Relaxed structures from a DFT study of one Al atom on free-standing monolayer 1H-WSe2 with two neighbouring empty Se columns

They can include metastable forms and reference structures, such as a clean host or a free molecule. Learned potentials proposed many of the starting structures, and made any amorphous part.

A slab (AlSe50W27, net moment 1 μB), relaxed in r2SCAN+rVV10:
78
Lattice="14.8463 8.5715 0 -14.8463 8.5715 0 0 0 17" pbc="T T F"
Se -2.418 4.245 6.737
Se 4.08 4.205 6.749
Se -5.746 4.278 6.747
Se -7.473 7.147 6.749
Se -4.123 7.143 6.732
Se -0.814 7.14 6.732
Se 2.486 7.105 6.731
Se 5.812 7.132 6.733
Se 9.197 7.181 6.737
Se -5.787 10.003 6.731
Se -2.451 10.015 6.714
Se 0.86 9.996 6.719
Se 4.15 10.006 6.732
Se 7.5 10.005 6.735
Se -7.411 12.856 6.726
Se -4.065 12.879 6.711
Se -0.724 12.923 6.703
Se 2.435 12.936 6.726
Se -2.229 15.786 6.669
Se 2.116 1.238 6.8
Se 0.768 4.176 6.756
Se -10.892 7.175 6.784
Se -9.167 9.978 6.756
Se 10.953 10.029 6.752
Se 5.759 12.872 6.753
W -2.375 13.859 8.345
W -0.413 16.358 8.279
W 3.992 2.303 8.415
W -2.19 2.415 8.417
W -7.421 5.237 8.405
W -4.093 5.236 8.401
W -0.814 5.234 8.413
W 2.449 5.191 8.401
W 5.771 5.212 8.387
W -9.147 8.087 8.421
W -5.787 8.094 8.394
W -2.466 8.11 8.389
W 0.843 8.089 8.388
W 4.144 8.084 8.387
W 7.496 8.094 8.386
W 10.932 8.111 8.376
W -7.453 10.949 8.388
W 5.812 10.947 8.396
W 9.175 10.939 8.394
W -4.101 10.971 8.376
W -0.783 10.97 8.371
W 2.484 10.976 8.387
W -5.716 13.822 8.373
W 4.072 13.833 8.415
W 0.833 13.996 8.375
W 0.502 2.341 8.452
W -12.637 7.925 8.465
Se 4.099 4.233 10.045
Se 5.815 7.131 10.039
Se 9.207 7.168 10.021
Se -5.775 10.017 10.04
Se -2.448 10.031 10.041
Se 0.848 10.005 10.043
Se 4.143 10.003 10.047
Se 7.498 9.993 10.049
Se 10.937 10.008 10.038
Se -7.396 12.866 10.037
Se -4.048 12.897 10.023
Se -0.741 12.924 10.022
Se -2.165 15.769 10.036
Se 2.249 1.314 10.107
Se 0.787 4.234 10.087
Se -5.746 4.271 10.054
Se -2.43 4.267 10.081
Se -10.849 7.14 10.104
Se -7.451 7.146 10.065
Se 2.489 7.119 10.052
Se -4.119 7.153 10.056
Se -0.815 7.163 10.061
Se -9.139 10.002 10.052
Se 2.412 12.921 10.062
Se 5.764 12.857 10.059
Al -0.634 0.862 10.331

A slab (AlSe50W27, net moment 1 μB), relaxed in r2SCAN+rVV10:
78
Lattice="14.8463 8.5715 0 -14.8463 8.5715 0 0 0 17" pbc="T T F"
Se 0.761 4.112 6.835
Se -2.458 4.238 6.793
Se 4.066 4.197 6.825
Se -5.774 4.319 6.814
Se -0.827 7.11 6.831
Se 2.449 7.076 6.82
Se 5.772 7.105 6.814
Se -7.453 7.164 6.828
Se -4.116 7.168 6.819
Se 9.112 7.171 6.803
Se 12.534 7.356 6.759
Se -9.148 9.977 6.838
Se -5.752 10.04 6.827
Se 0.832 10.009 6.84
Se 4.132 9.965 6.817
Se 7.429 9.996 6.805
Se -2.425 10.062 6.833
Se 10.756 10.054 6.803
Se -7.401 12.854 6.819
Se 2.523 12.868 6.812
Se 5.782 12.852 6.838
Se -10.844 7.109 6.855
Se -12.658 9.744 6.899
Se -3.988 12.964 6.862
Se -0.667 13.033 6.882
W 13.755 8.767 8.409
W 0.561 2.22 8.501
W -2.419 2.345 8.473
W -4.111 5.246 8.476
W -0.841 5.164 8.485
W 2.426 5.155 8.485
W 5.755 5.191 8.47
W -7.418 5.252 8.49
W 9.119 5.28 8.473
W 4.114 8.049 8.475
W -9.126 8.075 8.502
W -5.775 8.119 8.481
W -2.462 8.12 8.483
W 0.824 8.069 8.484
W 7.439 8.087 8.47
W 10.762 8.151 8.46
W -10.834 10.868 8.494
W -7.439 10.949 8.478
W 2.508 10.931 8.496
W 5.784 10.926 8.486
W -4.077 11.012 8.487
W -0.78 11.023 8.504
W 9.065 10.981 8.471
W 4.134 13.787 8.528
W -2.322 14.005 8.513
W -12.528 7.77 8.563
W 1.065 13.857 8.558
Al 0.116 15.778 9.91
Se 4.084 4.215 10.132
Se -5.762 4.31 10.142
Se -0.829 7.107 10.135
Se 2.457 7.079 10.141
Se 5.777 7.102 10.125
Se -4.116 7.161 10.139
Se 9.11 7.172 10.135
Se -12.571 9.844 10.136
Se 4.144 9.945 10.15
Se -9.128 9.995 10.136
Se -5.759 10.039 10.135
Se -2.442 10.045 10.149
Se 0.835 9.985 10.147
Se 7.441 9.987 10.143
Se 10.751 10.054 10.133
Se -7.402 12.862 10.125
Se -4.024 12.958 10.123
Se 0.755 4.138 10.156
Se -2.465 4.23 10.162
Se -10.776 7.115 10.202
Se -7.433 7.164 10.151
Se 12.476 7.393 10.241
Se 2.55 12.798 10.224
Se 5.812 12.831 10.166
Se -0.718 12.963 10.199

A slab (AlSe50W27, net moment 1 μB), relaxed in r2SCAN+rVV10:
78
Lattice="14.8463 8.5715 0 -14.8463 8.5715 0 0 0 17" pbc="T T F"
Se -2.478 4.488 6.615
Se 0.745 4.128 6.833
Se -5.793 4.291 6.83
Se 2.491 7.062 6.843
Se -4.174 7.24 6.792
Se -0.801 7.184 6.804
Se 0.884 9.988 6.85
Se 10.804 10.006 6.848
Se -5.8 10.05 6.834
Se -2.442 10.055 6.823
Se 2.553 12.803 6.834
Se 4.069 4.178 6.868
Se -10.898 7.077 6.891
Se -7.507 7.146 6.856
Se 5.818 7.093 6.872
Se 9.164 7.141 6.858
Se 4.187 9.936 6.864
Se -9.188 9.955 6.877
Se 7.499 9.986 6.883
Se -7.402 12.849 6.873
Se 5.783 12.816 6.884
Se -3.991 12.946 6.893
Se -0.668 12.92 6.873
Se -12.702 9.752 6.976
Se 12.748 7.46 7.135
W -2.505 2.792 8.375
W -0.856 5.25 8.448
W -4.148 5.333 8.445
W 2.418 5.143 8.506
W -7.421 5.231 8.519
W 5.752 5.176 8.52
W 4.147 8.028 8.519
W -9.181 8.052 8.536
W -5.82 8.138 8.484
W -2.481 8.129 8.463
W 0.854 8.071 8.489
W 7.499 8.059 8.535
W -10.864 10.85 8.536
W -7.471 10.93 8.511
W -0.766 10.95 8.51
W 2.552 10.894 8.535
W 5.822 10.901 8.544
W -4.101 10.98 8.496
W 9.176 10.972 8.502
W -5.713 13.828 8.536
W 0.497 2.324 8.572
W -12.572 7.75 8.6
W 10.763 8.052 8.583
W 1.055 13.699 8.58
W -2.28 13.823 8.584
W 4.123 13.755 8.565
Al -0.259 15.724 8.912
W 13.332 9.293 9.015
Se -4.154 7.212 10.131
Se -0.828 7.158 10.123
Se -2.453 10.007 10.149
Se 0.708 4.195 10.181
Se 4.06 4.197 10.172
Se -5.724 4.316 10.153
Se -2.509 4.454 10.181
Se -10.842 7.082 10.245
Se 2.466 7.063 10.163
Se 5.802 7.086 10.177
Se 9.113 7.122 10.241
Se -7.46 7.154 10.168
Se -12.644 9.822 10.165
Se 0.862 9.948 10.168
Se 4.182 9.914 10.202
Se -9.165 9.969 10.176
Se -5.786 10.026 10.157
Se 7.535 9.986 10.182
Se 11.041 10.031 10.194
Se -7.414 12.831 10.17
Se -0.674 12.808 10.238
Se 5.822 12.817 10.205
Se -4.032 12.865 10.177
Se 2.571 12.758 10.285
Se -2.381 15.698 10.385

A slab (AlSe50W27, net moment 1 μB), relaxed in r2SCAN+rVV10:
78
Lattice="14.8463 8.5715 0 -14.8463 8.5715 0 0 0 17" pbc="T T F"
Se 2.716 12.726 6.663
Se -5.728 4.342 6.838
Se 0.732 4.312 6.781
Se 7.376 4.287 6.845
Se -2.448 4.393 6.791
Se -10.915 7.121 6.846
Se 2.478 7.136 6.841
Se 5.818 7.104 6.839
Se -7.493 7.185 6.842
Se -4.138 7.24 6.833
Se -0.836 7.244 6.836
Se 4.23 9.928 6.826
Se -5.822 10.042 6.849
Se 0.871 10.042 6.839
Se 7.518 10.008 6.841
Se 10.887 10.129 6.827
Se -4.19 12.88 6.765
Se 5.863 12.853 6.835
Se -2.278 15.812 6.845
Se 2.05 1.236 6.915
Se 4.02 4.21 6.852
Se 9.188 7.206 6.866
Se -9.235 9.992 6.857
Se -2.427 10.133 6.853
Se -0.678 13.113 6.874
W 3.898 2.3 8.499
W -2.321 2.603 8.499
W 0.459 2.568 8.499
W 2.4 5.222 8.499
W 5.715 5.201 8.499
W 9.076 5.248 8.5
W -7.387 5.272 8.499
W -4.1 5.336 8.499
W -0.843 5.332 8.499
W -12.69 7.748 8.499
W -9.207 8.084 8.499
W -5.819 8.14 8.499
W 0.839 8.142 8.499
W 4.174 8.052 8.499
W 7.484 8.098 8.499
W -2.483 8.205 8.499
W 10.872 8.254 8.5
Al 13.837 9.019 8.498
W 2.596 10.884 8.5
W 5.848 10.937 8.5
W -7.516 10.952 8.499
W -4.14 11.037 8.5
W 9.163 11.008 8.499
W -0.735 11.076 8.5
W 1.353 13.499 8.5
W -2.676 13.821 8.5
W 4.173 13.769 8.5
W -0.397 15.135 8.501
Se 2.05 1.236 10.083
Se 4.019 4.21 10.147
Se 9.188 7.206 10.134
Se -9.235 9.992 10.142
Se -5.823 10.042 10.15
Se -2.427 10.132 10.147
Se -0.678 13.112 10.127
Se -5.728 4.342 10.16
Se 0.732 4.312 10.218
Se 7.376 4.287 10.154
Se -2.448 4.393 10.207
Se -10.915 7.121 10.153
Se 2.478 7.136 10.158
Se 5.818 7.104 10.16
Se -7.493 7.185 10.157
Se -4.138 7.24 10.166
Se -0.836 7.243 10.163
Se 4.23 9.928 10.173
Se 0.871 10.042 10.16
Se 7.518 10.008 10.158
Se 10.887 10.129 10.172
Se -4.191 12.88 10.235
Se 5.863 12.853 10.165
Se -2.278 15.812 10.156
Se 2.717 12.725 10.336

A slab (AlSe50W27, net moment 1 μB), relaxed in r2SCAN+rVV10:
78
Lattice="14.8463 8.5715 0 -14.8463 8.5715 0 0 0 17" pbc="T T F"
Se -2.424 15.724 6.701
Se 0.759 4.3 6.788
Se 2.511 12.833 6.823
Se -0.702 12.86 6.806
Se 4.082 4.19 6.897
Se -5.756 4.281 6.908
Se -2.431 4.277 6.868
Se -10.91 7.124 6.902
Se -7.503 7.148 6.908
Se -4.152 7.15 6.89
Se 2.5 7.124 6.861
Se 5.819 7.106 6.898
Se -0.834 7.157 6.874
Se 9.164 7.167 6.906
Se -9.21 9.98 6.925
Se -5.822 9.999 6.896
Se -2.476 10.009 6.863
Se 0.859 9.976 6.856
Se 4.18 9.972 6.874
Se 7.51 9.99 6.91
Se 10.927 10.049 6.945
Se -7.42 12.836 6.904
Se 5.79 12.84 6.89
Se -4.081 12.857 6.861
Se -12.705 9.798 6.957
Al -0.454 15.982 7.997
W 3.918 2.292 8.545
W 0.585 2.496 8.527
W -0.825 5.245 8.54
W 2.452 5.21 8.515
W -2.484 8.115 8.538
W 0.845 8.083 8.525
W 4.153 8.07 8.54
W 10.868 8.133 8.548
W 2.512 10.927 8.524
W -4.121 10.957 8.534
W -0.785 10.954 8.504
W -5.719 13.811 8.541
W -2.336 13.804 8.461
W 0.968 13.843 8.485
W 4.098 13.779 8.54
W -2.25 2.464 8.636
W -7.431 5.233 8.562
W -4.112 5.246 8.555
W 5.757 5.191 8.556
W -12.685 7.744 8.572
W -9.204 8.072 8.564
W -5.819 8.097 8.557
W 7.487 8.077 8.562
W -7.483 10.931 8.564
W 5.816 10.929 8.553
W 9.162 10.958 8.578
W -0.72 0.722 9.689
Se -2.179 15.78 10.102
Se 4.052 4.206 10.189
Se -5.757 4.295 10.224
Se 0.809 4.279 10.216
Se -10.915 7.098 10.222
Se 2.488 7.116 10.191
Se 5.803 7.109 10.207
Se 9.186 7.148 10.2
Se -7.498 7.15 10.217
Se -4.138 7.165 10.21
Se -0.82 7.167 10.195
Se -9.224 9.982 10.201
Se -5.797 10.01 10.209
Se -2.45 10.03 10.189
Se 0.845 9.99 10.18
Se 4.152 9.975 10.205
Se 7.489 9.986 10.222
Se 10.893 10.009 10.247
Se -7.408 12.848 10.206
Se 2.47 12.849 10.215
Se 5.771 12.838 10.213
Se -4.021 12.89 10.163
Se -0.697 12.907 10.151
Se 1.867 1.084 10.299
Se -2.437 4.317 10.262

A slab (AlSe50W27, net moment 1 μB), relaxed in r2SCAN+rVV10:
78
Lattice="14.8463 8.5715 0 -14.8463 8.5715 0 0 0 17" pbc="T T F"
Se -2.208 15.835 6.317
Se 0.754 4.137 6.39
Se -2.432 4.178 6.392
Se 4.069 4.202 6.391
Se -5.769 4.268 6.377
Se -7.484 7.143 6.38
Se -4.134 7.126 6.376
Se -0.836 7.119 6.374
Se 2.459 7.091 6.379
Se 5.785 7.122 6.384
Se -10.903 7.159 6.391
Se 9.174 7.168 6.39
Se -12.678 9.818 6.384
Se -9.173 9.985 6.393
Se -5.793 10.005 6.382
Se -2.464 10.021 6.371
Se 0.823 9.997 6.368
Se 4.114 10 6.374
Se 7.465 9.991 6.377
Se 10.901 10.001 6.385
Se -7.423 12.854 6.381
Se -4.065 12.902 6.38
Se 2.39 12.947 6.378
Se 5.741 12.859 6.377
Se -0.747 12.966 6.364
W 0.496 2.229 8.042
W -2.194 2.282 8.039
W 3.971 2.294 8.046
W -7.444 5.228 8.035
W -4.115 5.205 8.035
W -0.829 5.198 8.042
W 2.43 5.164 8.038
W 5.75 5.203 8.039
W -12.691 7.938 8.043
W -9.169 8.085 8.04
W -5.801 8.086 8.035
W -2.479 8.096 8.033
W 0.814 8.078 8.032
W 4.115 8.078 8.033
W 7.47 8.085 8.034
W 10.904 8.116 8.032
W -7.466 10.943 8.037
W 5.779 10.944 8.032
W 9.142 10.934 8.031
W -4.112 10.976 8.031
W -0.803 10.993 8.026
W 2.45 10.976 8.028
W -5.736 13.822 8.033
W 4.062 13.828 8.034
W -2.378 13.911 8.02
W 0.796 14.069 8.02
W -0.559 16.555 7.987
Se -2.439 4.193 9.691
Se 0.756 4.16 9.699
Se 4.074 4.213 9.69
Se -5.772 4.265 9.69
Se -10.898 7.15 9.69
Se -7.48 7.141 9.693
Se -4.134 7.128 9.692
Se -0.836 7.129 9.698
Se 2.459 7.099 9.69
Se 5.786 7.127 9.687
Se 9.179 7.167 9.678
Se -12.673 9.819 9.722
Se -9.165 9.985 9.688
Se -5.788 10.006 9.687
Se -2.461 10.027 9.688
Se 0.821 10.003 9.688
Se 4.11 10.004 9.688
Se 7.465 9.992 9.689
Se 10.897 9.998 9.682
Se -7.418 12.856 9.691
Se -4.056 12.907 9.678
Se 2.381 12.946 9.675
Se 5.739 12.856 9.69
Se -0.748 12.97 9.679
Se -2.167 15.842 9.713
Al -0.618 1.638 10.683

A slab (AlSe50W27, net moment 1 μB), relaxed in r2SCAN+rVV10:
78
Lattice="14.8463 8.5715 0 -14.8463 8.5715 0 0 0 17" pbc="T T F"
Se 2.65 12.755 6.616
Se -5.752 4.346 6.849
Se -2.479 4.383 6.833
Se 5.807 7.098 6.834
Se -10.896 7.154 6.833
Se -7.482 7.201 6.842
Se 4.186 9.911 6.792
Se 0.822 9.983 6.83
Se 7.49 10.004 6.823
Se -0.777 12.927 6.849
Se 5.824 12.86 6.804
Se 0.683 4.169 6.891
Se 4.03 4.212 6.876
Se 7.429 4.312 6.873
Se 2.438 7.072 6.856
Se -4.145 7.232 6.863
Se -0.853 7.174 6.883
Se 9.22 7.217 6.893
Se -9.191 10.01 6.867
Se -5.793 10.066 6.872
Se -2.447 10.075 6.883
Se 10.857 10.108 6.872
Se -4.077 12.94 6.858
Se 2.099 1.27 6.977
Se -2.009 15.884 7.134
W 2.547 10.887 8.445
W 1.169 13.58 8.376
W 4.122 13.779 8.449
W 3.968 2.313 8.536
W 2.386 5.169 8.536
W 5.733 5.211 8.511
W -7.427 5.278 8.488
W -4.133 5.337 8.534
W 9.122 5.285 8.536
W 4.141 8.037 8.484
W -9.18 8.097 8.506
W 0.822 8.103 8.519
W 7.462 8.105 8.496
W -5.818 8.151 8.519
W -2.492 8.165 8.543
W 5.802 10.933 8.462
W -7.485 10.968 8.52
W -4.115 11.039 8.535
W -0.754 11.034 8.502
W 9.103 11.008 8.509
W 0.429 2.383 8.6
W -2.454 2.638 8.58
W -0.87 5.267 8.564
W -12.581 7.842 8.571
W 10.835 8.26 8.583
W -2.489 13.87 8.583
Al 13.491 9.06 8.908
W -0.129 15.475 9.015
Se 4.171 9.942 10.131
Se 7.443 10.018 10.149
Se 5.788 12.849 10.123
Se 2.188 1.285 10.164
Se 0.715 4.215 10.245
Se 4.054 4.225 10.176
Se -5.797 4.347 10.168
Se 7.408 4.31 10.17
Se -10.855 7.089 10.181
Se 2.468 7.108 10.168
Se 5.793 7.122 10.157
Se -7.494 7.179 10.162
Se -4.167 7.239 10.201
Se -0.833 7.207 10.204
Se 9.129 7.222 10.177
Se -9.179 9.992 10.171
Se 0.879 10.03 10.153
Se -5.806 10.055 10.177
Se -2.429 10.106 10.182
Se 10.757 10.158 10.239
Se 2.606 12.746 10.182
Se -4.119 12.905 10.241
Se -0.637 13.119 10.193
Se -2.51 4.421 10.285
Se 12.41 7.236 10.384
